Relaxed structures from a DFT study of these cases:
- N on Si's site near the interface of pseudomorphic Si0.75Ge0.25 on Si(001)
- N on Si's site with added H near the interface of pseudomorphic Si0.75Ge0.25 on Si(001)

They can include metastable forms and reference structures, such as a clean host or a free molecule. Learned potentials proposed many of the starting structures, and made any amorphous part.

A periodic cell (Ge30NSi209, charge -1), relaxed in r2SCAN:
240
Lattice="12.174 0 0 0 12.174 0 0 0 32.9198" pbc="T T T"
Si 7.905 0.597 0.682
Si 11.553 1.853 0.686
Si 3.029 3.029 0.706
Si 6.672 4.283 0.684
Ge 10.335 5.472 0.709
Si 1.82 6.681 0.705
Si 5.459 7.92 0.699
Ge 9.111 9.133 0.707
Ge 0.618 10.308 0.688
Si 4.259 11.562 0.71
Ge 0.01 0.027 2.087
Si 3.658 1.215 2.08
Ge 7.309 2.443 2.082
Si 10.968 3.633 2.104
Si 2.407 4.85 2.062
Si 6.104 6.108 2.054
Si 9.75 7.309 2.116
Si 1.229 8.481 2.106
Si 4.855 9.737 2.085
Si 8.471 10.979 2.085
Ge 4.251 5.498 3.443
Si 7.913 6.712 3.439
Si 1.865 0.611 3.47
Si 5.471 1.798 3.464
Si 9.165 3.03 3.479
Si 0.605 4.275 3.463
Si 11.582 7.896 3.478
Si 3.041 9.136 3.469
Si 6.671 10.354 3.462
Ge 10.308 11.569 3.499
Si 6.096 0.006 4.846
Si 3.622 7.324 4.849
Si 7.305 8.522 4.795
Si 10.983 9.713 4.835
Si 2.474 10.977 4.832
Si 9.731 1.246 4.899
Ge 1.221 2.437 4.876
Ge 4.879 3.629 4.883
Ge 8.542 4.882 4.858
Si 0.015 6.081 4.861
Si 7.899 0.645 6.232
Si 1.835 6.687 6.235
Ge 5.493 7.894 6.215
Ge 9.146 9.086 6.211
Ge 0.631 10.37 6.234
Si 4.272 11.62 6.213
Si 11.549 1.826 6.28
Si 3.043 3.053 6.295
Si 6.719 4.258 6.271
Si 10.394 5.468 6.258
Si 3.675 1.232 7.636
Si 7.322 2.447 7.632
Si 10.978 3.655 7.647
Si 2.449 4.884 7.638
Si 6.101 6.064 7.633
Si 9.743 7.256 7.627
Si 1.229 8.505 7.598
Ge 4.903 9.796 7.618
Ge 8.559 10.984 7.627
Si 0.021 0.032 7.66
Si 1.858 0.633 9.014
Si 5.499 1.864 8.998
Si 9.149 3.036 9.009
Si 0.633 4.271 9.015
Si 4.286 5.458 9.001
Si 7.928 6.658 8.986
Ge 11.576 7.921 9.017
Ge 3.029 9.15 9.019
Si 6.736 10.37 9.023
Si 10.396 11.583 9.042
Ge 6.154 0.046 10.405
Si 9.757 1.223 10.392
Si 1.276 2.462 10.38
Si 4.899 3.663 10.396
Si 8.521 4.854 10.365
Si 0.052 6.083 10.401
Ge 3.689 7.278 10.431
Ge 7.347 8.514 10.392
Si 10.98 9.77 10.428
Si 2.416 10.991 10.403
Si 7.986 0.651 11.83
Ge 11.613 1.808 11.774
Si 3.075 3.075 11.768
Si 6.729 4.268 11.766
Ge 10.349 5.52 11.756
Si 1.835 6.682 11.812
Si 5.538 7.881 11.814
Si 9.168 9.168 11.801
Si 0.636 10.349 11.79
Ge 4.269 11.581 11.794
Si 1.27 8.533 13.148
Si 3.65 1.264 13.15
Si 7.369 2.492 13.174
Ge 10.988 3.678 13.206
Si 2.476 4.875 13.172
Si 6.147 6.069 13.174
Si 9.739 7.35 13.169
Ge 4.944 9.712 13.22
Si 8.568 10.979 13.183
Si 0.041 12.142 13.185
Si 1.872 0.597 14.514
Ge 5.508 1.846 14.542
Si 4.311 5.487 14.525
Ge 11.589 7.955 14.549
Si 9.14 3.128 14.605
Si 0.672 4.281 14.558
Si 7.953 6.715 14.563
Si 3.065 9.117 14.559
Si 6.803 10.344 14.615
Si 10.389 11.555 14.552
Ge 9.747 1.234 15.924
Ge 1.254 2.423 15.93
Si 4.899 3.696 15.936
Si 3.713 7.3 15.897
Si 2.473 10.967 15.886
Si 6.116 12.163 15.934
Si 8.584 4.963 16.006
Ge 0.072 6.096 15.983
Si 7.423 8.506 15.997
Si 11.003 9.783 15.975
Si 7.907 0.599 17.312
Si 11.582 1.817 17.33
Si 3.086 3.084 17.316
Si 6.725 4.29 17.298
Si 1.925 6.788 17.313
Si 5.525 7.929 17.272
Si 0.702 10.337 17.276
Si 4.278 11.57 17.271
Si 10.407 5.572 17.442
Si 9.267 9.084 17.422
Si 3.658 1.225 18.64
Si 2.427 4.922 18.646
Si 4.895 9.749 18.634
Si 0.021 12.133 18.637
Si 7.306 2.438 18.651
Si 10.956 3.645 18.664
Si 6.091 6.103 18.654
Si 1.179 8.526 18.66
Si 8.539 10.946 18.656
Si 9.917 7.359 19.002
Si 3.028 9.16 19.916
Si 1.805 0.661 19.998
Si 5.474 1.827 20.009
Si 9.14 2.981 20.02
Si 0.541 4.434 19.999
Si 4.249 5.505 20.014
Si 7.911 6.674 20.038
Si 6.711 10.331 20.005
Si 10.406 11.385 19.997
N 10.97 7.712 20.451
Si 11.897 6.354 21.239
Si 10.901 9.358 21.236
Si 9.756 1.097 21.344
Si 1.162 2.53 21.334
Si 3.59 7.352 21.33
Si 2.407 10.956 21.321
Si 4.837 3.657 21.358
Si 8.482 4.815 21.382
Si 7.254 8.492 21.385
Si 6.072 12.156 21.355
Si 1.682 6.764 22.596
Si 0.54 10.226 22.59
Si 7.901 0.579 22.712
Si 11.544 1.809 22.695
Si 2.996 3.058 22.702
Si 6.652 4.238 22.731
Si 10.295 5.469 22.721
Si 5.409 7.909 22.719
Si 9.091 9.088 22.723
Si 4.222 11.56 22.7
Si 2.335 4.915 23.988
Si 12.129 12.095 23.982
Si 3.611 1.216 24.053
Si 7.276 2.408 24.072
Si 10.922 3.632 24.061
Si 6.039 6.082 24.072
Si 9.677 7.274 24.099
Si 1.186 8.52 24.069
Si 4.831 9.741 24.076
Si 8.498 10.931 24.074
Si 1.775 0.563 25.38
Si 5.438 1.81 25.422
Si 9.097 3.032 25.43
Si 0.571 4.255 25.41
Si 4.18 5.486 25.387
Si 11.526 7.9 25.426
Si 3.009 9.127 25.432
Si 6.664 10.334 25.433
Si 10.328 11.551 25.415
Si 7.858 6.679 25.455
Si 9.718 1.205 26.784
Si 1.183 2.409 26.751
Si 4.816 3.653 26.757
Si 8.482 4.851 26.8
Si 12.14 6.076 26.788
Si 3.617 7.298 26.785
Si 7.269 8.514 26.804
Si 10.931 9.729 26.789
Si 2.403 10.952 26.787
Si 6.054 12.163 26.791
Si 7.886 0.599 28.146
Si 11.544 1.823 28.144
Si 3.009 3.023 28.129
Si 6.644 4.248 28.142
Si 1.796 6.687 28.149
Si 10.315 5.466 28.153
Si 5.443 7.9 28.153
Si 9.104 9.127 28.155
Si 0.583 10.341 28.152
Si 4.229 11.557 28.154
Si 3.63 1.215 29.514
Si 7.27 2.425 29.509
Si 10.936 3.646 29.519
Si 2.412 4.856 29.501
Si 6.054 6.075 29.513
Si 9.713 7.296 29.512
Si 1.199 8.517 29.515
Si 4.845 9.728 29.512
Si 8.499 10.955 29.518
Si 12.158 12.172 29.511
Si 1.809 0.605 30.881
Si 5.454 1.819 30.888
Si 9.102 3.035 30.873
Si 0.597 4.257 30.878
Si 4.232 5.467 30.881
Si 7.882 6.689 30.871
Si 11.545 7.903 30.868
Si 3.031 9.119 30.881
Si 6.671 10.343 30.876
Si 10.333 11.571 30.873
Si 9.728 1.218 32.248
Si 1.208 2.434 32.247
Si 8.484 4.862 32.228
Si 0.008 6.093 32.237
Si 7.263 8.511 32.233
Si 10.941 9.734 32.213
Si 2.459 10.958 32.233
Si 4.846 3.648 32.254
Si 3.636 7.296 32.256
Si 6.073 12.166 32.25

A periodic cell (Ge30NSi209, charge -1), relaxed in r2SCAN:
240
Lattice="12.174 0 0 0 12.174 0 0 0 32.9198" pbc="T T T"
Si 7.92 0.587 0.685
Si 11.572 1.841 0.689
Si 3.043 3.021 0.705
Si 6.684 4.274 0.684
Ge 10.347 5.463 0.709
Si 1.833 6.673 0.703
Si 5.47 7.91 0.702
Ge 9.124 9.123 0.711
Ge 0.634 10.297 0.688
Si 4.274 11.554 0.711
Ge 0.018 0.015 2.089
Si 3.662 1.207 2.08
Ge 7.313 2.434 2.082
Si 10.973 3.623 2.104
Si 2.411 4.841 2.06
Si 6.108 6.097 2.055
Si 9.754 7.299 2.119
Si 1.234 8.47 2.107
Si 4.86 9.728 2.086
Si 8.476 10.969 2.089
Ge 4.25 5.495 3.442
Si 7.911 6.707 3.44
Si 1.865 0.609 3.473
Si 5.47 1.796 3.465
Si 9.164 3.027 3.479
Si 0.604 4.274 3.462
Si 11.581 7.893 3.479
Si 3.041 9.134 3.469
Si 6.671 10.35 3.465
Ge 10.308 11.566 3.501
Si 6.088 0.004 4.847
Si 3.614 7.321 4.848
Si 7.296 8.517 4.798
Si 10.973 9.71 4.838
Si 2.466 10.975 4.833
Si 9.72 1.244 4.901
Ge 1.208 2.437 4.877
Ge 4.868 3.627 4.883
Ge 8.532 4.878 4.859
Si 0.005 6.078 4.863
Si 7.885 0.648 6.235
Si 1.821 6.692 6.234
Ge 5.479 7.895 6.218
Ge 9.132 9.089 6.214
Ge 0.617 10.376 6.235
Si 4.259 11.623 6.213
Si 11.529 1.836 6.282
Si 3.027 3.059 6.293
Si 6.703 4.261 6.272
Si 10.378 5.474 6.261
Si 3.652 1.237 7.633
Si 7.298 2.45 7.635
Si 2.426 4.89 7.636
Si 6.077 6.064 7.638
Si 9.718 7.259 7.633
Si 1.208 8.51 7.597
Ge 4.882 9.799 7.617
Ge 8.534 10.986 7.63
Si 12.169 0.04 7.657
Si 10.949 3.664 7.654
Si 1.828 0.649 9.007
Si 5.469 1.872 8.999
Si 9.113 3.054 9.018
Si 0.606 4.287 9.014
Si 4.257 5.463 9.007
Si 7.897 6.667 8.993
Ge 11.55 7.934 9.017
Ge 3.004 9.161 9.017
Si 6.706 10.377 9.026
Si 10.368 11.595 9.041
Ge 6.111 0.054 10.405
Si 9.722 1.237 10.386
Si 1.246 2.479 10.374
Si 4.861 3.665 10.404
Si 8.469 4.868 10.386
Si 0.016 6.097 10.402
Ge 3.655 7.288 10.429
Ge 7.306 8.522 10.399
Si 10.947 9.782 10.428
Si 2.374 11.006 10.392
Si 7.941 0.677 11.819
Ge 11.58 1.832 11.759
Si 3.035 3.082 11.779
Si 6.665 4.292 11.796
Ge 10.309 5.539 11.757
Si 1.799 6.7 11.811
Si 5.491 7.896 11.825
Si 9.128 9.189 11.798
Si 0.602 10.367 11.787
Ge 4.212 11.6 11.79
Si 1.227 8.55 13.148
Si 3.601 1.269 13.168
Si 7.323 2.507 13.181
Ge 10.947 3.691 13.199
Si 2.44 4.896 13.171
Si 6.065 6.096 13.217
Si 9.686 7.368 13.166
Ge 4.865 9.731 13.214
Si 8.512 11.008 13.164
Si 0.003 12.171 13.169
Si 1.814 0.603 14.537
Si 0.641 4.288 14.537
Ge 11.54 7.982 14.536
Si 10.336 11.612 14.512
Ge 5.459 1.869 14.552
Si 9.1 3.152 14.602
Si 4.214 5.529 14.596
Si 7.897 6.737 14.565
Si 3.002 9.125 14.589
Si 6.72 10.391 14.57
Si 6.058 0.007 15.938
Ge 9.712 1.266 15.929
Ge 1.23 2.454 15.931
Ge 0.016 6.098 15.944
Si 7.29 8.556 15.929
Si 10.915 9.834 15.914
Si 2.404 10.965 15.92
Si 4.867 3.721 15.955
Si 8.557 4.987 16.007
Si 3.575 7.339 16.013
Si 7.855 0.639 17.302
Si 11.551 1.896 17.324
Si 3.067 3.093 17.326
Si 6.709 4.321 17.302
Si 5.463 7.939 17.294
Si 9.118 9.181 17.282
Si 0.562 10.395 17.282
Si 4.224 11.567 17.288
Si 10.391 5.614 17.426
Si 1.735 6.773 17.443
Si 12.142 0.047 18.637
Si 8.455 10.983 18.636
Si 3.644 1.23 18.653
Si 7.3 2.476 18.654
Si 10.99 3.716 18.695
Si 2.44 4.901 18.703
Si 6.182 6.153 18.671
Si 4.746 9.715 18.66
Si 10.003 7.584 18.771
Si 0.838 8.584 18.775
N 11.362 8.513 19.555
Si 1.818 0.59 20.006
Si 5.479 1.832 20.01
Si 9.144 3.062 20.009
Si 4.318 5.508 20.017
Si 8.081 6.769 20.012
Si 2.865 9.072 20.015
Si 6.626 10.325 19.997
Si 10.315 11.563 19.973
Si 0.633 4.278 20.094
Si 11.007 9.561 21.009
Si 12.171 6.131 21.344
Si 9.742 1.211 21.352
Si 1.23 2.408 21.367
Si 4.882 3.657 21.371
Si 8.569 4.891 21.378
Si 3.613 7.287 21.381
Si 7.292 8.514 21.364
Si 2.435 10.935 21.361
Si 6.084 12.165 21.358
Si 9.232 9.051 22.58
Si 0.563 10.214 22.581
Si 7.928 0.577 22.707
Si 11.575 1.785 22.716
Si 3.055 3.022 22.726
Si 6.726 4.251 22.711
Si 10.43 5.42 22.717
Si 1.804 6.604 22.726
Si 5.465 7.887 22.712
Si 4.265 11.541 22.717
Si 9.764 7.254 24.033
Si 1.227 8.468 24.036
Si 8.595 10.886 23.994
Si 12.156 12.067 23.995
Si 3.66 1.189 24.074
Si 7.32 2.406 24.07
Si 10.961 3.6 24.093
Si 2.457 4.833 24.103
Si 6.092 6.062 24.078
Si 4.882 9.713 24.072
Si 1.81 0.542 25.385
Si 5.493 1.794 25.43
Si 9.139 2.995 25.449
Si 0.618 4.218 25.44
Si 7.937 6.67 25.413
Si 11.575 7.881 25.412
Si 3.041 9.1 25.413
Si 6.749 10.301 25.385
Si 10.361 11.52 25.415
Si 4.282 5.436 25.451
Si 9.747 1.167 26.796
Si 1.218 2.376 26.774
Si 4.892 3.613 26.805
Si 8.53 4.838 26.786
Si 0.006 6.057 26.787
Si 3.659 7.277 26.783
Si 7.325 8.489 26.781
Si 10.969 9.7 26.785
Si 2.443 10.922 26.779
Si 6.122 12.128 26.765
Si 3.05 2.999 28.14
Si 1.833 6.671 28.147
Si 5.489 7.887 28.138
Si 0.619 10.319 28.148
Si 4.281 11.532 28.131
Si 7.922 0.568 28.157
Si 11.574 1.79 28.154
Si 6.712 4.228 28.162
Si 10.353 5.448 28.151
Si 9.142 9.103 28.153
Si 3.671 1.185 29.509
Si 7.317 2.4 29.521
Si 10.965 3.624 29.518
Si 2.441 4.837 29.502
Si 6.087 6.061 29.51
Si 9.741 7.274 29.513
Si 1.229 8.497 29.515
Si 4.883 9.71 29.503
Si 8.529 10.926 29.525
Si 0.014 12.144 29.516
Si 1.842 0.584 30.877
Si 5.484 1.804 30.887
Si 9.137 3.015 30.884
Si 0.622 4.241 30.876
Si 4.26 5.456 30.878
Si 7.907 6.676 30.874
Si 11.57 7.887 30.868
Si 3.061 9.105 30.875
Si 6.695 10.326 30.881
Si 10.359 11.549 30.879
Si 1.23 2.416 32.243
Si 8.502 4.847 32.229
Si 0.025 6.076 32.236
Si 7.279 8.495 32.238
Si 10.959 9.715 32.217
Si 2.481 10.94 32.233
Si 9.752 1.198 32.255
Si 4.864 3.635 32.251
Si 3.654 7.283 32.253
Si 6.093 12.152 32.252

A periodic cell (Ge30NSi209, charge -1), relaxed in r2SCAN:
240
Lattice="12.174 0 0 0 12.174 0 0 0 32.9198" pbc="T T T"
Si 7.914 0.599 0.681
Si 11.563 1.854 0.687
Si 3.039 3.032 0.704
Si 6.681 4.286 0.683
Ge 10.344 5.475 0.709
Si 1.83 6.685 0.703
Si 5.47 7.926 0.699
Ge 9.12 9.136 0.708
Ge 0.629 10.31 0.685
Si 4.269 11.566 0.708
Ge 0.013 0.026 2.086
Si 3.66 1.216 2.08
Ge 7.31 2.444 2.082
Si 10.969 3.633 2.105
Si 2.408 4.85 2.06
Si 6.107 6.109 2.053
Si 9.751 7.309 2.117
Si 1.23 8.481 2.106
Si 4.857 9.739 2.085
Si 8.473 10.979 2.086
Ge 4.25 5.497 3.441
Si 7.912 6.71 3.44
Si 1.864 0.611 3.471
Si 5.47 1.798 3.465
Si 9.163 3.03 3.481
Si 0.604 4.275 3.462
Si 11.581 7.895 3.479
Si 3.04 9.136 3.469
Si 6.67 10.353 3.464
Ge 10.307 11.568 3.499
Si 6.089 0.003 4.847
Si 3.613 7.319 4.848
Si 7.296 8.516 4.798
Si 10.973 9.71 4.836
Si 2.467 10.975 4.832
Si 9.721 1.243 4.902
Ge 1.211 2.435 4.877
Ge 4.87 3.626 4.883
Ge 8.532 4.878 4.861
Si 0.005 6.078 4.863
Si 7.888 0.64 6.236
Si 1.824 6.683 6.236
Ge 5.481 7.885 6.217
Ge 9.135 9.081 6.214
Ge 0.62 10.368 6.234
Si 4.262 11.615 6.213
Si 11.536 1.826 6.283
Si 3.032 3.049 6.295
Si 6.707 4.253 6.275
Si 10.382 5.465 6.263
Si 3.657 1.225 7.636
Si 7.304 2.44 7.637
Si 2.43 4.877 7.639
Si 6.079 6.052 7.642
Si 9.722 7.249 7.633
Si 1.21 8.499 7.598
Ge 4.884 9.787 7.617
Ge 8.538 10.976 7.63
Si 0.002 0.027 7.66
Si 10.957 3.651 7.654
Si 1.837 0.627 9.013
Si 5.478 1.854 9.002
Si 9.124 3.033 9.018
Si 0.614 4.265 9.019
Si 4.261 5.443 9.012
Si 7.903 6.651 8.994
Ge 11.556 7.915 9.018
Ge 3.008 9.143 9.018
Si 6.712 10.358 9.024
Si 10.376 11.576 9.041
Ge 6.12 0.03 10.405
Si 9.731 1.213 10.391
Si 1.253 2.452 10.383
Si 4.865 3.641 10.41
Si 8.482 4.847 10.38
Si 0.025 6.075 10.404
Ge 3.659 7.269 10.432
Ge 7.314 8.504 10.401
Si 10.954 9.762 10.43
Si 2.385 10.983 10.401
Si 7.953 0.637 11.82
Ge 11.59 1.797 11.771
Si 3.044 3.045 11.792
Si 6.683 4.263 11.786
Ge 10.319 5.512 11.759
Si 1.807 6.672 11.816
Si 5.498 7.873 11.825
Si 9.139 9.161 11.802
Si 0.609 10.339 11.791
Ge 4.23 11.57 11.798
Si 3.605 1.226 13.187
Si 7.329 2.468 13.166
Ge 10.956 3.661 13.199
Si 2.449 4.863 13.174
Si 6.086 6.067 13.2
Si 9.7 7.34 13.17
Si 1.236 8.521 13.153
Ge 4.891 9.704 13.23
Si 8.529 10.972 13.179
Si 0.011 12.131 13.186
Si 0.648 4.255 14.543
Ge 11.554 7.944 14.547
Si 10.353 11.556 14.541
Si 1.819 0.545 14.562
Ge 5.476 1.831 14.552
Si 9.102 3.101 14.582
Si 4.245 5.49 14.572
Si 7.908 6.707 14.562
Si 3.016 9.1 14.587
Si 6.754 10.345 14.6
Ge 9.716 1.226 15.926
Ge 1.231 2.412 15.934
Si 4.879 3.687 15.944
Si 6.077 12.147 15.945
Si 8.546 4.932 15.972
Ge 0.027 6.063 15.959
Si 3.622 7.306 15.972
Si 7.348 8.508 15.973
Si 10.937 9.777 15.957
Si 2.398 10.9 15.967
Si 7.879 0.589 17.317
Si 11.556 1.828 17.326
Si 3.076 3.061 17.313
Si 6.712 4.284 17.297
Si 5.481 7.918 17.289
Si 4.236 11.546 17.29
Si 10.36 5.541 17.387
Si 1.803 6.746 17.393
Si 9.189 9.086 17.368
Si 0.573 10.283 17.367
Si 3.651 1.214 18.65
Si 7.305 2.44 18.651
Si 10.964 3.663 18.661
Si 2.454 4.885 18.665
Si 6.154 6.12 18.659
Si 4.798 9.713 18.656
Si 8.502 10.932 18.657
Si 12.155 12.16 18.655
Si 9.998 7.391 18.834
Si 0.964 8.44 18.829
Si 1.806 0.638 20.002
Si 5.478 1.826 20.01
Si 9.144 3.014 20.011
Si 0.585 4.378 20.012
Si 4.296 5.508 20.011
Si 8.03 6.724 20
N 11.563 7.913 20
Si 2.925 9.111 19.999
Si 6.659 10.317 20.007
Si 10.364 11.449 20.011
Si 12.091 6.348 21.174
Si 11.03 9.482 21.181
Si 9.758 1.151 21.347
Si 1.193 2.5 21.343
Si 4.87 3.663 21.36
Si 8.532 4.863 21.359
Si 3.64 7.327 21.364
Si 7.311 8.503 21.367
Si 2.42 10.968 21.36
Si 6.087 12.163 21.358
Si 10.389 5.541 22.633
Si 1.754 6.731 22.637
Si 9.195 9.101 22.643
Si 0.563 10.289 22.634
Si 7.923 0.592 22.709
Si 11.563 1.827 22.7
Si 3.029 3.06 22.706
Si 6.701 4.262 22.715
Si 5.475 7.914 22.717
Si 4.253 11.567 22.712
Si 10.966 3.692 24.017
Si 2.391 4.903 24.024
Si 8.559 10.926 24.032
Si 12.16 12.138 24.018
Si 3.643 1.226 24.062
Si 7.311 2.428 24.063
Si 6.079 6.086 24.074
Si 9.732 7.298 24.055
Si 1.22 8.53 24.055
Si 4.873 9.743 24.073
Si 1.811 0.59 25.402
Si 5.476 1.826 25.42
Si 9.142 3.065 25.403
Si 0.6 4.267 25.412
Si 4.23 5.486 25.405
Si 7.912 6.695 25.427
Si 11.563 7.914 25.415
Si 3.041 9.133 25.424
Si 6.72 10.341 25.41
Si 10.353 11.563 25.416
Si 9.745 1.228 26.768
Si 1.21 2.43 26.765
Si 4.856 3.657 26.77
Si 8.517 4.868 26.786
Si 12.168 6.09 26.785
Si 3.646 7.306 26.784
Si 7.308 8.521 26.787
Si 10.959 9.739 26.784
Si 2.435 10.958 26.784
Si 6.094 12.169 26.774
Si 7.915 0.615 28.135
Si 11.566 1.83 28.143
Si 3.037 3.04 28.135
Si 6.683 4.26 28.14
Si 10.342 5.477 28.149
Si 1.822 6.697 28.147
Si 5.477 7.91 28.141
Si 9.133 9.134 28.15
Si 0.611 10.348 28.148
Si 4.264 11.566 28.142
Si 0.004 0.003 29.507
Si 3.652 1.22 29.508
Si 7.296 2.433 29.508
Si 10.956 3.653 29.517
Si 2.434 4.868 29.505
Si 6.077 6.084 29.509
Si 9.732 7.303 29.511
Si 1.221 8.524 29.514
Si 4.872 9.736 29.504
Si 8.522 10.966 29.509
Si 1.828 0.61 30.876
Si 5.473 1.827 30.883
Si 9.123 3.04 30.875
Si 0.615 4.263 30.877
Si 4.254 5.478 30.881
Si 7.901 6.697 30.87
Si 11.563 7.909 30.866
Si 3.054 9.126 30.876
Si 6.692 10.352 30.872
Si 10.351 11.575 30.871
Si 9.741 1.22 32.248
Si 1.22 2.437 32.245
Si 8.496 4.866 32.227
Si 0.019 6.096 32.236
Si 7.275 8.517 32.23
Si 10.953 9.737 32.212
Si 2.472 10.961 32.229
Si 6.086 12.172 32.246
Si 4.858 3.653 32.251
Si 3.65 7.303 32.255
